Relaxed surfaces of SiTaAs (P4/nmm)

Miller indices refer to the conventional cell with roughly a = 3.5 Å, c = 7.9 Å. A slab's termination, or an adsorbate's site, needn't be the most stable one. Unless it was free, the lattice is the bulk crystal's, which may come from another functional.

A (001) slab (4 As, 4 Si and 4 Ta atoms), relaxed in r2SCAN+rVV10:
12
Lattice="3.4928 0 0 0 3.4928 0 0 0 28.8412" pbc="T T F"
As 2.62 2.62 7.417
Ta 0.873 0.873 8.505
Si 2.62 0.873 10.49
Si 0.873 2.62 10.49
Ta 2.62 2.62 12.502
As 0.873 0.873 13.57
As 2.62 2.62 15.271
Ta 0.873 0.873 16.34
Si 2.62 0.873 18.352
Si 0.873 2.62 18.352
Ta 2.62 2.62 20.336
As 0.873 0.873 21.424
